Relaxed structures: amorphous La72Sr28 oxide

A learned potential made each cell by melting and quenching, and DFT then relaxed it at 0 K.

A cell of the glass, with its volume free (La30O57Sr12), relaxed in r2SCAN+rVV10:
99
Lattice="12.2209 0 0 0 12.2209 0 0 0 12.2209" pbc="T T T"
O 2.457 9.621 0.019
O 4.669 11.721 0.122
O 5.849 6.736 0.216
O 11.54 7.52 0.235
O 8.633 9.104 0.251
O 11.497 10.91 0.288
O 7.617 12.087 0.404
O 2.562 6.34 0.62
Sr 6.356 9.898 0.729
La 11.897 1.075 0.753
O 0.613 3.335 0.8
O 3.603 3.316 0.806
La 8.75 2.813 0.988
Sr 5.311 1.614 1.257
La 2.759 11.577 1.473
La 4.43 5.394 1.711
La 7.99 6.356 1.663
Sr 10.589 9.114 1.858
Sr 2.033 8.185 2.119
O 10.119 1.168 2.368
O 9.29 4.518 2.457
La 2.005 2.94 2.716
Sr 8.097 12.072 2.825
O 0.902 0.582 2.869
O 7.054 2.022 3.001
O 6.501 5.311 3.012
O 9.273 7.566 3.128
O 3.782 1.1 3.166
O 6.601 9.979 3.169
O 2.957 10.138 3.312
O 3.837 7.114 3.372
Sr 11.064 5.807 3.479
O 3.785 4.174 3.709
O 0.511 7.528 3.784
O 10.048 10.555 3.853
O 0.766 4.397 4.038
La 11.206 0.292 4.344
La 8.487 3.505 4.393
La 4.685 9.078 4.397
La 5.172 2.384 4.625
La 8.27 9.029 4.683
La 2.513 12.028 4.963
La 5.438 5.791 5.066
La 2.034 6.103 5.107
O 9.911 1.901 5.31
Sr 11.811 8.99 5.439
O 10.084 4.977 5.509
O 6.89 7.476 5.632
Sr 11.827 3.375 6.047
O 7.276 4.568 6.02
O 1.006 1.361 6.06
O 4.048 10.492 6.145
O 3.994 1.146 6.174
O 3.984 7.526 6.241
O 1.085 10.698 6.281
O 6.846 1.634 6.44
O 4.562 3.982 6.377
O 9.723 8.28 6.493
O 0.99 7.545 6.779
O 7.237 10.152 6.842
O 10.49 11.63 6.902
O 1.466 4.648 6.981
La 8.831 6.148 7.009
La 5.657 11.891 7.167
La 9.037 1.276 7.422
La 2.858 2.821 7.52
La 2.513 9.178 7.522
Sr 5.858 8.147 7.774
La 0.36 0.136 7.957
La 6.206 3.74 7.957
La 9.308 10.037 7.981
O 11.005 2.231 8.215
La 0.424 6.046 8.495
O 6.902 6.027 8.629
O 10.321 5.767 8.948
O 2.164 1.249 9.15
O 8.09 2.78 9.153
O 1.385 10.572 9.237
O 5.213 0.359 9.285
O 4.203 9.341 9.259
O 8.462 11.883 9.332
O 4.254 3.586 9.427
La 10.304 3.537 9.965
O 10.387 9.435 9.97
O 0.563 4.284 10.206
O 1.393 7.297 10.178
La 3.357 11.538 10.289
La 6.956 1.08 10.546
Sr 6.583 4.976 10.887
Sr 9.574 7.293 10.898
La 2.432 2.843 11.032
La 0.406 9.337 10.988
Sr 3.637 7.738 11.084
La 9.438 11.111 11.456
O 10.074 1.734 11.56
O 8.847 5.077 11.842
O 1.913 0.722 11.992
O 6.748 2.861 12.035
La 0.58 5.608 12.128

A cell of the glass, with its volume free (La30O57Sr12), relaxed in r2SCAN+rVV10:
99
Lattice="12.1683 0 0 0 12.1683 0 0 0 12.1683" pbc="T T T"
O 4.874 4.806 0.19
O 5.951 10.553 0.211
Sr 0.892 6.392 0.296
O 5.489 1.666 0.382
O 11.078 5.114 0.61
La 4.071 9.116 0.635
O 7.955 4.704 0.686
O 1.715 8.632 1.088
O 9.823 8.567 1.32
O 1.7 4.35 1.381
La 1.348 11.03 1.369
La 7.969 10.058 1.539
O 0.044 0.77 1.595
La 6.208 6.159 1.559
La 7.538 2.61 1.729
La 11.984 3.173 1.771
Sr 9.606 6.259 1.938
Sr 4.777 0.236 2.422
O 9.685 2.535 2.406
Sr 3.59 4.66 2.68
O 4.171 7.325 2.662
O 3.449 10.349 2.737
O 7.426 7.763 3.088
O 9.467 11.068 3.071
O 6.263 4.433 3.249
O 6.501 10.848 3.212
O 12.053 7.227 3.309
La 2.012 8.381 3.422
O 0.403 10.226 3.544
O 3.695 2.358 3.587
La 10.61 9.078 3.633
Sr 11.499 0.369 3.843
O 7.276 1.593 3.961
O 9.739 5.328 4.155
La 5.353 9.013 4.233
O 11.978 3.095 4.267
O 2.159 5.073 4.56
La 9.374 3.01 4.712
La 12.047 5.512 4.818
La 8.026 11.695 4.835
La 7.656 6.144 4.917
La 5.595 2.918 4.985
La 1.98 2.63 5.308
O 9.864 0.919 5.48
O 3.208 8.927 5.54
O 0.771 0.584 5.887
O 7.558 4.029 5.934
O 5.727 7.162 5.872
O 10.041 9.784 5.927
La 3.432 6.334 6.058
O 6.239 10.176 6.087
O 3.949 1.242 6.377
La 2.386 11.215 6.352
O 4.488 4.272 6.499
O 0.599 6.698 6.637
O 8.869 6.952 6.846
La 10.792 11.864 7.202
La 8.019 9.179 7.321
O 8.406 11.6 7.422
Sr 11.585 8.539 7.488
Sr 5.744 12.069 7.515
O 1.615 3.476 7.578
Sr 6.42 5.411 7.818
O 0.69 10.491 7.851
Sr 4.564 8.883 8
La 3.818 2.726 8.305
O 3.313 6.702 8.265
O 3.535 11.132 8.37
La 1.106 5.707 8.766
La 9.649 6.26 8.847
O 6.361 7.632 8.977
O 11.198 4.392 9.19
O 10.715 0.668 9.337
La 0.273 2.315 9.293
O 9.226 8.627 9.28
O 5.911 1.57 9.401
O 6.368 10.672 9.39
O 5.002 4.381 9.479
Sr 8.238 0.278 9.719
O 8.109 4.809 9.717
O 11.806 7.339 9.697
O 2.448 1.827 9.973
La 1.93 10.454 9.973
La 4.29 6.435 10.448
O 3.474 8.791 10.461
La 7.14 8.999 10.637
O 2.236 5.349 10.746
La 6.442 3.446 10.931
La 4.993 12.142 10.957
La 9.84 3.949 11.24
Sr 10.716 9.045 11.25
O 11.692 2.489 11.514
O 0.086 10.869 11.527
O 8.569 1.995 11.615
O 8.962 10.841 11.605
Sr 2.978 3.296 11.846
La 10.65 0.417 11.948
O 5.829 7.653 12.036
O 3.075 11.303 11.982

A cell of the glass, with its volume free (La30O57Sr12), relaxed in r2SCAN+rVV10:
99
Lattice="12.0699 0 0 0 12.0699 0 0 0 12.0699" pbc="T T T"
O 4.544 0.525 0.217
La 9.709 8.881 0.329
La 11.698 2.249 0.843
La 7.288 2.83 0.763
O 11.756 9.95 0.836
La 6.166 11.003 0.847
Sr 3.073 3.018 0.952
La 3.721 8.261 0.953
Sr 8.589 5.959 1.077
O 10.471 4.35 1.236
Sr 2.571 11.771 1.344
La 0.161 5.834 1.593
O 5.82 6.972 1.554
O 5.319 3.016 1.947
O 1.673 7.673 1.949
La 9.397 11.724 1.862
O 7.293 0.769 2.065
O 7.93 9.771 2.197
O 10.413 7.489 2.416
O 1.375 1.885 2.509
O 4.723 9.917 2.458
O 3.013 4.822 2.647
O 10.545 1.471 2.806
O 7.751 4.338 2.906
La 5.312 5.078 2.969
La 0.181 9.185 3.005
La 6.623 8.347 3.424
Sr 10.018 3.645 3.487
O 1.781 10.925 3.484
O 10.61 10.706 3.594
La 5.773 1.443 3.854
O 11.967 5.268 3.852
Sr 2.292 6.584 4.138
La 0.136 0.416 4.159
Sr 1.628 3.548 4.291
O 4.546 7.426 4.486
Sr 10.031 6.806 4.713
La 3.642 9.864 4.667
O 5.32 3.608 4.959
O 7.525 6.566 5.115
O 1.638 8.637 5.164
O 4.432 0.026 5.332
O 7.349 0.845 5.314
Sr 8.922 10.977 5.281
O 6.458 9.597 5.429
La 7.597 4.285 5.702
O 0.899 1.868 5.86
O 9.952 4.14 5.874
O 10.899 11.952 6.146
O 1.955 5.282 6.213
La 5.743 7.49 6.801
La 6.242 11.438 6.82
Sr 2.627 0.497 6.894
La 4.074 4.254 6.906
O 10.99 7.514 6.862
La 11.724 5.269 7.133
La 10.786 1.893 7.218
O 3.924 9.32 7.158
La 2.004 7.807 7.307
O 6.348 4.743 7.516
O 8.457 10.569 7.812
Sr 11.129 10.229 7.856
O 3.512 2.39 8.016
O 3.865 6.351 8.085
O 8.715 2.094 8.222
O 0.065 3.502 8.666
O 6.865 7.841 8.689
O 9.659 5.23 8.8
Sr 9.39 7.528 8.867
O 1.308 9.356 8.907
O 11.466 0.488 9.103
O 5.609 11.369 9.071
O 0.741 6.362 9.189
O 2.627 0.002 9.332
La 7.791 3.886 9.354
La 1.589 2.103 9.667
La 3.628 10.012 9.662
La 7.357 9.824 9.786
La 2.683 5.285 9.977
La 4.825 1.34 10.146
La 9.164 0.79 10.201
O 10.705 9.405 10.165
La 11.019 4.686 10.59
O 6.986 1.907 10.664
O 3.616 3.294 10.681
La 0.708 8.107 10.818
Sr 6.039 6.868 10.925
La 0.287 11.24 10.945
O 9.636 2.869 11
O 3.144 7.116 11.086
O 8.213 7.785 11.175
O 5.363 9.333 11.29
O 7.23 4.779 11.506
O 8.212 10.997 11.644
O 1.024 4.225 11.724
O 11.053 6.815 11.726
O 2.362 9.904 11.719
O 1.355 1.119 11.756
O 10.633 0.401 12.066

A cell of the glass, with its volume free (La30O56Sr11), relaxed in r2SCAN+rVV10:
97
Lattice="12.0277 0 0 0 12.0277 0 0 0 12.0277" pbc="T T T"
La 9.236 0.829 0.041
La 5.638 2.157 0.406
La 10.73 9.48 0.355
O 3.682 9.855 0.743
La 2.441 0.015 0.806
O 6.912 9.509 1.021
O 0.731 10.2 1.146
O 8.298 6.32 1.346
O 7.803 2.486 1.391
O 3.192 6.644 1.507
O 2.127 2.607 1.637
O 11.178 1.51 1.701
O 9.629 11.167 1.724
O 4.718 3.885 1.781
O 10.586 4.296 1.894
O 4.833 0.558 2.042
La 4.916 8.279 1.972
Sr 6.79 4.833 2.334
Sr 1.272 7.871 2.532
O 10.905 8.418 2.845
La 7.542 11.089 2.854
La 0.477 3.279 2.987
La 11.692 11.653 3.024
La 9.333 2.503 3.131
La 9.933 6.226 3.055
O 1.931 0.292 3.248
La 3.762 2.191 3.379
Sr 3.656 5.463 3.615
O 5.78 9.837 3.594
O 0.297 5.744 3.68
O 3.243 8.396 3.777
La 3.668 10.849 3.921
O 5.862 6.554 3.98
O 8.421 4.401 4.072
O 8.095 0.955 4.407
O 11.259 1.754 4.572
O 8.733 10.211 4.654
O 2.049 3.205 4.756
O 5.192 3.665 4.916
O 4.529 0.54 5.243
O 8.929 7.056 5.226
Sr 6.963 8.624 5.225
La 10.533 8.803 5.225
O 11.748 10.98 5.341
La 7.148 5.397 5.685
La 6.41 1.698 5.82
La 0.612 5.501 5.94
O 2.878 5.759 5.952
La 3.415 8.009 6.038
O 2.79 10.314 5.967
La 9.668 0.01 6.108
La 1.037 1.427 6.193
O 0.772 7.892 6.2
La 4.045 4.045 6.948
O 5.346 9.111 6.861
O 7.005 3.636 7.291
La 0.919 9.904 7.419
O 10.081 9.88 7.435
O 7.685 0.4 7.507
O 11.157 1.21 7.556
O 5.33 6.027 7.559
La 4.274 11.169 7.597
O 1.821 3.453 7.725
O 11.304 5.622 7.797
O 1.893 0.113 8.034
O 4.802 1.666 7.963
O 2.999 9.191 8.485
Sr 10.4 3.396 8.671
Sr 10.353 7.717 8.945
Sr 8.044 10.339 8.898
La 6.882 1.983 9.149
La 4.999 8.017 9.05
La 1.245 5.308 9.304
O 7.749 7.649 9.305
La 6.776 5.319 9.396
O 5.638 10.169 9.464
La 2.922 1.839 9.58
La 11.584 11.919 9.555
O 0.149 9.456 9.735
O 8.382 3.896 9.918
O 2.933 6.747 10.187
O 5.388 3.606 10.407
O 10.566 1.725 10.492
O 11.587 4.589 10.483
O 2.314 3.798 10.672
O 9.68 10.873 10.75
O 1.249 0.689 10.938
Sr 2.178 8.953 10.865
O 7.115 0.747 11.089
O 4.066 0.778 11.246
O 5.781 6.643 11.311
O 10.082 7.482 11.366
La 7.765 7.84 11.745
Sr 5.56 10.965 11.656
Sr 0.342 2.77 11.835
Sr 9.692 4.959 11.791
La 3.828 5.224 11.798
